Relaxed structures from a DFT study of Al on Re's site paired with one Re vacancy in Al6Re (Cmcm)

They can include metastable forms and reference structures, such as a clean host or a free molecule. Learned potentials proposed many of the starting structures, and made any amorphous part.

A periodic cell (Al97Re14), relaxed in r2SCAN:
111
Lattice="0 13.1459 0 -7.59 6.573 -8.9986 -7.59 -6.573 8.9986" pbc="T T T"
Al -7.589 12.238 -8.112
Al -7.626 18.905 -8.079
Al -8.985 7.934 -6.751
Al -6.215 7.926 -6.75
Re -7.588 10.115 -6.75
Al -8.943 14.519 -6.748
Al -6.218 14.517 -6.75
Re -7.583 16.733 -6.749
Al -7.626 5.761 -5.42
Al -7.588 12.234 -5.384
Al -6.256 3.313 -4.514
Al -10.023 6.618 -4.485
Al -5.123 6.59 -4.486
Al -8.935 9.779 -4.512
Al -6.269 9.825 -4.497
Al -10.046 13.207 -4.507
Al -5.128 13.175 -4.512
Al -8.92 16.42 -4.528
Al -11.377 10.742 -3.703
Al -7.583 14.08 -3.688
Al -11.301 4.221 -3.628
Al -3.804 10.724 -3.575
Al -3.881 4.14 -3.502
Al -7.554 7.378 -3.413
Al -8.97 11.803 -2.387
Al -6.235 11.82 -2.351
Al -5.178 1.935 -2.287
Al -2.433 1.942 -2.317
Re -7.591 3.021 -2.255
Re -11.386 6.311 -2.255
Al -5.158 8.507 -2.264
Al -2.429 8.51 -2.26
Re -11.384 12.872 -2.271
Al -12.748 1.933 -2.237
Al -10.019 1.937 -2.246
Al -8.943 5.233 -2.193
Al -6.222 5.219 -2.168
Re -3.794 6.299 -2.23
Al -12.768 8.508 -2.214
Al -10.023 8.516 -2.181
Re -7.598 9.601 -2.227
Re -3.796 12.883 -2.245
Al -7.653 0.842 -1.001
Al -11.472 10.714 -0.997
Al -11.394 4.148 -0.93
Al -3.709 10.788 -0.879
Al -3.787 4.172 -0.795
Al -7.601 7.622 -0.65
Al -6.187 9.988 -0.068
Al -8.987 10.055 -0.067
Al -5.188 13.163 -0.051
Al -12.712 0.016 -0.015
Al -2.434 0.042 -0.015
Al -8.929 3.249 -0.01
Al -6.234 3.191 0.01
Al -1.345 3.209 0.011
Al -13.859 3.256 -0.004
Al -10.068 6.513 0.005
Al -5.121 6.538 0.001
Al -12.719 6.6 0.012
Al -2.456 6.638 0.005
Al -1.331 9.844 0.028
Al -13.847 9.886 0.014
Al -10.03 13.047 0.004
Al -7.588 5.574 0.801
Al -3.786 2.249 0.923
Al -11.392 2.406 0.894
Al -11.327 9.008 0.907
Al -3.864 9.02 0.926
Al -7.535 12.293 0.916
Re -11.393 0.281 2.249
Al -6.161 1.352 2.25
Re -7.597 3.513 2.248
Al -10.018 4.626 2.247
Al -5.176 4.608 2.246
Al -2.403 4.624 2.249
Re -11.388 6.845 2.249
Re -3.783 6.841 2.248
Al -8.989 7.798 2.245
Al -6.197 7.761 2.247
Al -7.538 10 2.248
Al -12.786 11.244 2.249
Al -10.076 11.242 2.249
Al -2.339 11.352 2.25
Al -5.027 -1.64 2.252
Al -8.992 1.338 2.25
Al -12.758 4.635 2.251
Al -7.535 -0.855 3.584
Al -3.787 2.251 3.573
Al -11.39 2.404 3.606
Al -11.326 9.009 3.59
Al -3.863 9.013 3.58
Al -7.589 5.584 3.681
Al -10.03 -0.101 4.494
Al -5.187 0.02 4.549
Al -6.235 3.198 4.488
Al -8.928 3.256 4.508
Al -10.067 6.514 4.492
Al -5.122 6.534 4.495
Al -6.189 -3.165 4.565
Al -8.986 -3.096 4.564
Al -7.6 7.612 5.16
Al -7.653 0.845 5.495
Re -7.598 -3.545 6.725
Al -8.943 5.234 6.692
Al -6.222 5.22 6.669
Al -6.235 -1.326 6.846
Re -7.591 3.022 6.753
Al -8.97 -1.342 6.884
Al -7.554 -5.765 7.917
Al -7.582 0.932 8.182

A periodic cell (Al97Re14), relaxed in r2SCAN:
111
Lattice="0 13.1459 0 -7.59 6.573 -8.9986 -7.59 -6.573 8.9986" pbc="T T T"
Al -7.589 12.29 -8.062
Al -7.643 18.865 -8.064
Al -8.928 7.958 -6.753
Al -6.206 7.931 -6.745
Re -7.581 10.128 -6.745
Al -8.945 14.495 -6.719
Al -6.212 14.508 -6.73
Re -7.572 16.712 -6.73
Al -7.643 5.762 -5.408
Al -7.591 12.202 -5.315
Al -8.912 3.28 -4.48
Al -6.249 3.346 -4.481
Al -5.136 6.585 -4.498
Al -8.941 9.746 -4.498
Al -6.272 9.793 -4.489
Al -10.055 13.201 -4.497
Al -5.114 13.193 -4.512
Al -10 6.67 -4.42
Al -11.371 10.792 -3.664
Al -7.575 14.127 -3.701
Al -11.341 4.173 -3.581
Al -3.811 10.755 -3.608
Al -3.83 4.138 -3.523
Al -7.531 7.36 -3.347
Al -8.971 11.788 -2.391
Al -6.235 11.806 -2.38
Al -10.023 1.944 -2.289
Al -5.16 1.948 -2.329
Al -2.429 1.941 -2.296
Re -11.394 6.309 -2.259
Re -3.784 6.312 -2.255
Al -12.761 8.527 -2.275
Al -2.418 8.521 -2.315
Al -12.741 1.936 -2.206
Re -7.585 3.034 -2.177
Al -8.969 5.226 -2.215
Al -6.179 5.21 -2.225
Al -5.153 8.518 -2.218
Re -7.598 9.594 -2.211
Re -11.366 12.885 -2.234
Re -3.802 12.886 -2.236
Al -10.01 8.515 -2.121
Al -7.672 0.764 -1.029
Al -11.438 10.714 -0.976
Al -11.369 4.169 -0.882
Al -3.708 10.747 -0.924
Al -3.811 4.213 -0.813
Al -7.611 7.717 -0.447
Al -2.425 0.043 -0.054
Al -5.213 0.078 -0.075
Al -6.198 9.987 -0.05
Al -8.971 3.005 0.037
Al -13.864 3.31 -0.002
Al -1.343 3.261 0.006
Al -12.718 6.602 0.006
Al -10.048 6.568 0.014
Al -5.138 6.583 -0.008
Al -2.449 6.636 -0.008
Al -1.308 9.768 0
Al -13.841 9.872 0.005
Al -8.964 10.048 0.005
Al -12.703 13.112 0.02
Al -10.026 13.112 0.042
Al -6.183 2.953 0.053
Al -7.571 5.245 0.275
Al -3.731 2.346 0.919
Al -11.454 2.401 0.918
Al -11.348 9.018 0.914
Al -3.842 8.978 0.895
Al -7.534 12.233 0.988
Al -10.003 4.657 2.146
Al -5.217 4.661 2.126
Re -7.608 3.562 2.221
Re -3.795 6.828 2.241
Re -11.379 6.853 2.241
Al -8.996 8.12 2.213
Al -6.189 8.1 2.198
Al -2.375 11.049 2.227
Al -3.834 0.032 2.26
Re -11.395 0.273 2.266
Al -9.004 1.343 2.339
Al -12.752 4.645 2.28
Al -2.408 4.632 2.281
Al -5.369 10.977 2.303
Al -12.756 11.22 2.259
Al -10.007 11.226 2.27
Al -6.259 1.37 2.376
Al -7.6 5.836 3.321
Al -7.561 -1.011 3.609
Al -11.375 2.412 3.61
Al -3.82 2.352 3.619
Al -11.346 9.004 3.586
Al -3.841 8.951 3.618
Al -8.965 -3.243 4.503
Al -10.049 -0.104 4.484
Al -8.912 3.417 4.49
Al -6.242 3.367 4.476
Al -10.042 6.536 4.468
Al -5.147 6.537 4.48
Al -6.228 -3.33 4.561
Al -5.203 -0.012 4.578
Al -7.594 7.454 5.3
Al -7.662 0.906 5.354
Re -7.603 -3.571 6.733
Re -7.582 3.023 6.726
Al -8.943 5.229 6.713
Al -6.204 5.221 6.726
Al -8.969 -1.356 6.84
Al -6.236 -1.36 6.838
Al -7.53 -5.739 8.004
Al -7.575 0.87 8.073

A periodic cell (Al97Re14), relaxed in r2SCAN:
111
Lattice="0 13.1459 0 -7.59 6.573 -8.9986 -7.59 -6.573 8.9986" pbc="T T T"
Al -7.615 12.25 -8.117
Al -7.625 18.9 -8.08
Al -8.979 7.946 -6.775
Al -6.215 7.932 -6.764
Re -7.579 10.12 -6.764
Al -6.226 14.521 -6.782
Re -7.593 16.74 -6.734
Al -8.977 14.536 -6.639
Al -7.613 5.776 -5.421
Al -7.504 12.245 -5.413
Al -8.918 3.306 -4.506
Al -5.114 6.596 -4.493
Al -10.005 6.748 -4.49
Al -6.275 9.813 -4.505
Al -8.939 9.854 -4.516
Al -9.984 12.857 -4.547
Al -5.12 13.222 -4.5
Al -6.247 16.436 -4.517
Al -11.334 4.429 -3.995
Al -7.615 14.067 -3.681
Al -11.371 10.619 -3.55
Al -3.803 10.739 -3.594
Al -3.885 4.123 -3.455
Al -7.541 7.396 -3.436
Al -6.226 11.813 -2.369
Al -5.175 1.921 -2.264
Al -2.438 1.941 -2.304
Re -7.575 3.028 -2.257
Al -8.963 5.219 -2.275
Re -11.393 6.317 -2.286
Al -5.159 8.518 -2.286
Al -2.431 8.515 -2.276
Al -8.952 11.808 -2.277
Re -11.379 12.891 -2.32
Al -12.767 1.937 -2.203
Al -9.994 1.953 -2.248
Re -3.799 6.316 -2.225
Re -7.604 9.604 -2.229
Re -3.792 12.868 -2.23
Al -6.222 5.245 -2.133
Al -12.768 8.524 -2.15
Al -10.02 8.512 -2.15
Al -11.389 4.093 -1.089
Al -7.644 0.859 -0.987
Al -3.716 10.707 -0.886
Al -11.462 10.799 -0.895
Al -3.794 4.26 -0.714
Al -7.619 7.585 -0.708
Al -6.179 9.976 -0.071
Al -5.197 13.119 -0.05
Al -12.718 0.044 -0.028
Al -2.435 0.008 -0.012
Al -6.251 3.195 -0.001
Al -1.336 3.2 -0.004
Al -13.851 3.307 -0.019
Al -8.937 3.312 -0.025
Al -12.719 6.526 0.002
Al -10.075 6.45 -0.009
Al -5.126 6.682 0.03
Al -2.473 6.753 0.021
Al -13.87 9.923 0.023
Al -8.97 10.009 -0.043
Al -10.036 13.118 -0.012
Al -1.362 9.806 0.062
Al -3.792 2.225 0.853
Al -11.392 2.453 0.881
Al -7.569 5.628 0.853
Al -11.344 8.958 0.852
Al -7.55 12.287 0.915
Al -3.915 9.186 1.266
Al -5.174 4.595 2.145
Al -2.401 4.614 2.147
Re -11.395 0.296 2.227
Al -8.989 1.339 2.248
Al -6.165 1.368 2.22
Re -7.605 3.52 2.239
Re -11.392 6.846 2.247
Al -8.997 7.817 2.202
Al -12.786 11.252 2.238
Al -10.073 11.256 2.215
Al -5.039 -1.546 2.327
Al -12.748 4.635 2.251
Al -10.025 4.63 2.258
Re -3.781 6.835 2.283
Al -7.513 10.004 2.253
Al -2.335 11.4 2.299
Al -6.166 7.778 2.484
Al -3.777 2.331 3.501
Al -11.323 9.05 3.547
Al -7.528 -0.845 3.591
Al -11.388 2.401 3.601
Al -7.652 5.575 3.683
Al -3.798 8.523 4.238
Al -10.034 -0.114 4.485
Al -5.194 0.186 4.55
Al -8.92 3.233 4.505
Al -6.222 3.243 4.492
Al -5.147 6.206 4.471
Al -10.073 6.553 4.498
Al -6.173 -3.241 4.558
Al -8.99 -3.088 4.561
Al -7.57 7.587 5.183
Al -7.67 0.856 5.499
Re -7.607 -3.541 6.718
Al -8.953 5.227 6.685
Al -6.232 -1.33 6.767
Re -7.593 3.027 6.762
Al -6.236 5.223 6.76
Al -8.98 -1.328 6.916
Al -7.564 -5.75 7.935
Al -7.574 0.935 8.18

A periodic cell (Al97Re14), relaxed in r2SCAN:
111
Lattice="0 13.1459 0 -7.59 6.573 -8.9986 -7.59 -6.573 8.9986" pbc="T T T"
Al -7.63 12.293 -8.088
Al -7.602 18.847 -8.113
Al -6.225 7.934 -6.783
Al -8.97 14.516 -6.772
Al -6.221 14.51 -6.762
Re -7.582 16.708 -6.768
Re -7.598 10.143 -6.743
Al -8.974 7.947 -6.648
Al -7.522 5.691 -5.421
Al -7.629 12.308 -5.416
Al -10.005 6.293 -4.54
Al -5.113 6.599 -4.5
Al -8.928 9.858 -4.516
Al -6.258 9.891 -4.508
Al -5.135 13.163 -4.507
Al -10.012 13.337 -4.507
Al -8.951 16.403 -4.544
Al -6.274 16.401 -4.522
Al -11.366 11.007 -4.056
Al -7.608 7.458 -3.62
Al -3.812 10.732 -3.577
Al -11.305 4.053 -3.473
Al -3.857 4.123 -3.508
Al -7.538 14.003 -3.526
Al -8.966 11.805 -2.381
Re -7.61 3.029 -2.268
Al -6.236 5.226 -2.296
Re -11.392 6.324 -2.325
Al -12.798 8.5 -2.276
Al -10.007 8.516 -2.287
Al -5.151 8.503 -2.341
Al -2.418 8.507 -2.344
Re -11.379 12.884 -2.292
Al -5.183 1.938 -2.23
Al -2.444 1.945 -2.218
Al -8.954 5.234 -2.213
Re -3.783 6.291 -2.236
Re -7.582 9.599 -2.243
Al -6.215 11.817 -2.227
Re -3.805 12.886 -2.23
Al -12.742 1.949 -2.123
Al -10.006 1.932 -2.112
Al -11.446 10.65 -1.156
Al -7.636 7.463 -0.921
Al -3.725 10.769 -0.857
Al -7.606 0.936 -0.838
Al -3.793 4.171 -0.804
Al -11.402 4.271 -0.801
Al -5.159 6.533 -0.065
Al -6.184 9.85 -0.082
Al -8.977 9.96 -0.082
Al -5.144 0.084 0.02
Al -2.475 0.133 0.007
Al -13.862 3.337 0.009
Al -8.922 3.345 -0.005
Al -6.239 3.254 0.017
Al -1.345 3.253 0.028
Al -12.728 6.636 -0.022
Al -10.064 6.57 -0.022
Al -2.422 6.619 -0.007
Al -1.338 9.758 0.012
Al -13.841 9.875 -0.004
Al -10.036 13.036 -0.005
Al -12.705 13.082 -0.013
Al -11.385 2.345 0.812
Al -7.546 5.668 0.878
Al -3.825 8.851 0.887
Al -11.334 9.052 0.906
Al -7.567 12.214 0.877
Al -3.787 2.553 1.176
Al -5.127 11.233 2.12
Re -11.396 0.271 2.243
Al -8.979 1.349 2.216
Al -10.031 4.639 2.217
Al -12.765 4.652 2.228
Re -11.404 6.856 2.227
Al -6.018 7.694 2.193
Al -7.552 9.894 2.236
Al -12.771 11.22 2.243
Al -2.383 11.206 2.157
Re -3.779 0.279 2.275
Re -7.591 3.545 2.255
Al -5.198 4.817 2.298
Al -2.391 4.836 2.283
Al -9.012 7.766 2.27
Al -10.048 11.248 2.25
Al -6.17 1.378 2.371
Al -3.853 8.949 3.509
Al -7.655 -0.936 3.576
Al -11.387 2.433 3.559
Al -7.545 5.694 3.601
Al -11.334 9.008 3.561
Al -3.816 1.961 4.223
Al -5.204 -0.331 4.444
Al -10.044 -0.022 4.491
Al -6.248 3.3 4.504
Al -8.938 3.354 4.504
Al -10.079 6.484 4.496
Al -5.189 6.704 4.547
Al -8.961 -3.239 4.551
Al -6.174 -3.205 4.572
Al -7.576 0.93 5.31
Al -7.678 7.464 5.42
Re -7.584 -3.544 6.732
Al -6.234 5.235 6.714
Al -8.958 -1.342 6.793
Al -6.227 -1.335 6.825
Re -7.603 3.029 6.752
Al -8.969 5.237 6.811
Al -7.556 0.855 8.019
Al -7.576 -5.674 8.104

A periodic cell (Al97Re14), relaxed in r2SCAN:
111
Lattice="0 13.1459 0 -7.59 6.573 -8.9986 -7.59 -6.573 8.9986" pbc="T T T"
Al -7.599 12.238 -8.114
Al -7.658 18.897 -8.074
Al -6.209 7.932 -6.751
Al -8.959 7.943 -6.75
Re -7.594 10.117 -6.75
Al -8.935 14.503 -6.75
Al -6.211 14.51 -6.749
Re -7.563 16.721 -6.75
Al -7.659 5.752 -5.426
Al -7.599 12.236 -5.383
Al -6.249 3.319 -4.513
Al -5.132 6.593 -4.498
Al -8.941 9.772 -4.504
Al -6.274 9.83 -4.499
Al -10.048 13.233 -4.503
Al -5.127 13.172 -4.517
Al -8.907 16.395 -4.507
Al -10.023 6.631 -4.439
Al -11.377 10.772 -3.672
Al -7.57 14.081 -3.681
Al -11.299 4.204 -3.601
Al -3.81 10.738 -3.589
Al -3.88 4.159 -3.529
Al -7.546 7.376 -3.403
Al -8.972 11.804 -2.397
Al -6.24 11.816 -2.362
Al -5.169 1.95 -2.304
Al -2.433 1.95 -2.338
Al -10.026 1.956 -2.251
Re -7.588 3.028 -2.255
Al -5.164 8.517 -2.267
Al -2.435 8.529 -2.252
Re -11.38 12.89 -2.253
Re -3.795 12.89 -2.254
Al -12.753 1.944 -2.231
Al -8.936 5.236 -2.175
Al -6.216 5.22 -2.165
Re -11.385 6.318 -2.246
Re -3.79 6.317 -2.249
Al -12.759 8.523 -2.2
Al -10.022 8.523 -2.162
Re -7.6 9.602 -2.227
Al -7.684 0.862 -1
Al -11.471 10.731 -0.974
Al -11.4 4.167 -0.909
Al -3.708 10.778 -0.898
Al -3.787 4.197 -0.83
Al -7.586 7.654 -0.621
Al -5.221 0.086 -0.119
Al -2.433 0.057 -0.061
Al -6.179 10.034 -0.065
Al -8.991 10.061 -0.07
Al -12.722 0.017 -0.002
Al -6.222 3.163 0.004
Al -1.351 3.203 0.003
Al -13.864 3.259 -0.002
Al -8.928 3.263 -0.011
Al -10.058 6.531 0.006
Al -5.114 6.529 -0.002
Al -12.717 6.601 0.016
Al -2.457 6.658 0.002
Al -1.317 9.819 0.006
Al -13.838 9.892 0.013
Al -10.028 13.04 0.024
Al -7.578 5.571 0.775
Al -3.785 2.322 0.903
Al -11.398 2.407 0.891
Al -11.33 9.004 0.903
Al -3.846 9.004 0.919
Al -7.515 12.296 0.912
Al -3.927 -0.067 2.249
Re -11.395 0.287 2.249
Al -9.013 1.354 2.249
Al -6.24 1.371 2.25
Re -7.602 3.529 2.248
Al -12.758 4.637 2.249
Al -10.016 4.634 2.246
Al -5.18 4.609 2.248
Re -11.381 6.846 2.249
Re -3.785 6.817 2.249
Al -8.978 7.799 2.248
Al -6.184 7.774 2.245
Al -7.529 10.007 2.248
Al -2.389 11.006 2.248
Al -10.088 11.239 2.25
Al -12.788 11.254 2.249
Al -2.409 4.621 2.25
Al -7.516 -0.851 3.587
Al -3.786 2.323 3.594
Al -11.397 2.41 3.604
Al -11.33 9.002 3.597
Al -3.847 9.006 3.576
Al -7.578 5.579 3.709
Al -10.028 -0.106 4.474
Al -6.223 3.168 4.493
Al -8.927 3.27 4.509
Al -10.058 6.528 4.491
Al -5.115 6.531 4.499
Al -8.99 -3.089 4.568
Al -6.181 -3.116 4.563
Al -5.221 0.084 4.616
Al -7.587 7.646 5.129
Al -7.683 0.864 5.494
Re -7.6 -3.544 6.726
Al -8.936 5.236 6.676
Al -6.216 5.222 6.663
Re -7.587 3.029 6.753
Al -8.972 -1.341 6.893
Al -6.24 -1.33 6.86
Al -7.546 -5.768 7.906
Al -7.569 0.933 8.175
